Relaxed crystal structures

CoV2S4 (C2/m), relaxed in r2SCAN:
{"group": "C2/m", "cell": {"a": 12.701, "b": 3.465, "c": 5.884, "beta": 118.94}, "sites": [["Co", "2a", 0, 0, 0], ["V", "4i", 0.2588, 0, 0.2261], ["S", "4i", 0.117, 0, 0.7838], ["S", "4i", 0.3641, 0, 0.7054]]}

CoV2S4 (C2/m), no spin, relaxed in r2SCAN:
{"group": "C2/m", "cell": {"a": 12.468, "b": 3.234, "c": 5.774, "beta": 120.41}, "sites": [["Co", "2a", 0, 0, 0], ["V", "4i", 0.2607, 0, 0.206], ["S", "4i", 0.1048, 0, 0.7697], ["S", "4i", 0.3661, 0, 0.7102]]}

K2CoS2 (Ibam), relaxed in r2SCAN:
{"group": "Ibam", "cell": {"a": 6.699, "b": 12.602, "c": 6.072}, "sites": [["Co", "4a", 0, 0, 0.25], ["K", "8j", 0.1638, 0.3535, 0], ["S", "8j", 0.1827, 0.1001, 0]]}

K2CoMnS4 (C2), relaxed in r2SCAN:
{"group": "C2", "cell": {"a": 7.046, "b": 11.321, "c": 5.325, "beta": 112.67}, "sites": [["Co", "2a", 0, 0.997, 0], ["Mn", "2b", 0, 0.0024, 0.5], ["K", "2a", 0, 0.357, 0], ["K", "2b", 0, 0.6408, 0.5], ["S", "4c", 0.1959, 0.1087, 0.8579], ["S", "4c", 0.1944, 0.8902, 0.3506]]}

K2CoMnS4 (C222), relaxed in r2SCAN:
{"group": "C222", "cell": {"a": 5.33, "b": 12.645, "c": 5.333}, "sites": [["Co", "2a", 0, 0, 0], ["Mn", "2c", 0.5, 0, 0.5], ["K", "4k", 0.25, 0.25, 0.7504], ["S", "8l", 0.2455, 0.0953, 0.2457]]}

Co2MnS4 (Fd-3m), relaxed in r2SCAN:
{"group": "Fd-3m", "origin": 2, "cell": {"a": 9.64}, "sites": [["Mn", "8a", 0.125, 0.125, 0.125], ["Co", "16d", 0.5, 0.5, 0.5], ["S", "32e", 0.2653, 0.2653, 0.2653]]}

BaCoMnS4 (I-4), relaxed in r2SCAN:
{"group": "I-4", "cell": {"a": 7.717, "c": 5.242}, "sites": [["Ba", "2a", 0, 0, 0], ["Co", "2c", 0, 0.5, 0.25], ["Mn", "2d", 0, 0.5, 0.75], ["S", "8g", 0.6151, 0.1984, 0.9958]]}

Rb2CoMnS4 (C2), relaxed in r2SCAN:
{"group": "C2", "cell": {"a": 7.256, "b": 11.752, "c": 5.367, "beta": 111.62}, "sites": [["Co", "2a", 0, 0.997, 0], ["Mn", "2b", 0, 0.0002, 0.5], ["Rb", "2a", 0, 0.3535, 0], ["Rb", "2b", 0, 0.6417, 0.5], ["S", "4c", 0.1881, 0.1037, 0.8509], ["S", "4c", 0.1864, 0.8928, 0.3412]]}

K2CoMnS4 (I-4), relaxed in r2SCAN:
{"group": "I-4", "cell": {"a": 6.914, "c": 8.081}, "sites": [["Co", "2a", 0, 0, 0], ["Mn", "2c", 0, 0.5, 0.25], ["K", "2b", 0, 0, 0.5], ["K", "2d", 0, 0.5, 0.75], ["S", "8g", 0.1401, 0.2392, 0.1363]]}

Li2CoMnS4 (I-4), relaxed in r2SCAN:
{"group": "I-4", "cell": {"a": 5.492, "c": 10.33}, "sites": [["Co", "2a", 0, 0, 0], ["Mn", "2c", 0, 0.5, 0.25], ["Li", "2b", 0, 0, 0.5], ["Li", "2d", 0, 0.5, 0.75], ["S", "8g", 0.2147, 0.2456, 0.1233]]}

Cs2CoMnS4 (Imm2), relaxed in r2SCAN:
{"group": "Imm2", "cell": {"a": 7.154, "b": 12.145, "c": 5.36}, "sites": [["Co", "2a", 0, 0, 0.25], ["Mn", "2a", 0, 0, 0.7518], ["Cs", "4d", 0, 0.3303, -0.0035], ["S", "4c", 0.2472, 0, 0.0065], ["S", "4d", 0, 0.146, 0.4968]]}

Cs2CoMnS4 (C2/c), relaxed in r2SCAN:
{"group": "C2/c", "cell": {"a": 14.094, "b": 5.363, "c": 14.318, "beta": 120.57}, "sites": [["Co", "4e", 0, 0.2576, 0.25], ["Mn", "4e", 0, 0.7592, 0.25], ["Cs", "8f", 0.3302, 0.0044, 0.4147], ["S", "8f", 0.0003, 0.0141, 0.1267], ["S", "8f", 0.1462, 0.5043, 0.3238]]}

K2CoMnS4 (Fddd), relaxed in r2SCAN:
{"group": "Fddd", "origin": 2, "cell": {"a": 5.337, "b": 13.038, "c": 22.503}, "sites": [["Mn", "8a", 0.125, 0.125, 0.125], ["Co", "8b", 0.125, 0.125, 0.625], ["K", "16g", 0.125, 0.125, 0.4459], ["S", "32h", 0.3812, 0.0275, 0.1801]]}

K2CoMnS4 (P2/c), relaxed in r2SCAN:
{"group": "P2/n", "cell": {"a": 7.055, "b": 11.287, "c": 5.328, "beta": 112.64}, "sites": [["Co", "2f", 0.75, 0.7485, 0.25], ["Mn", "2e", 0.75, 0.754, 0.75], ["K", "2f", 0.75, 0.1077, 0.25], ["K", "2e", 0.75, 0.3911, 0.75], ["S", "4g", 0.9458, 0.8606, 0.1083], ["S", "4g", 0.9439, 0.6412, 0.5998]]}
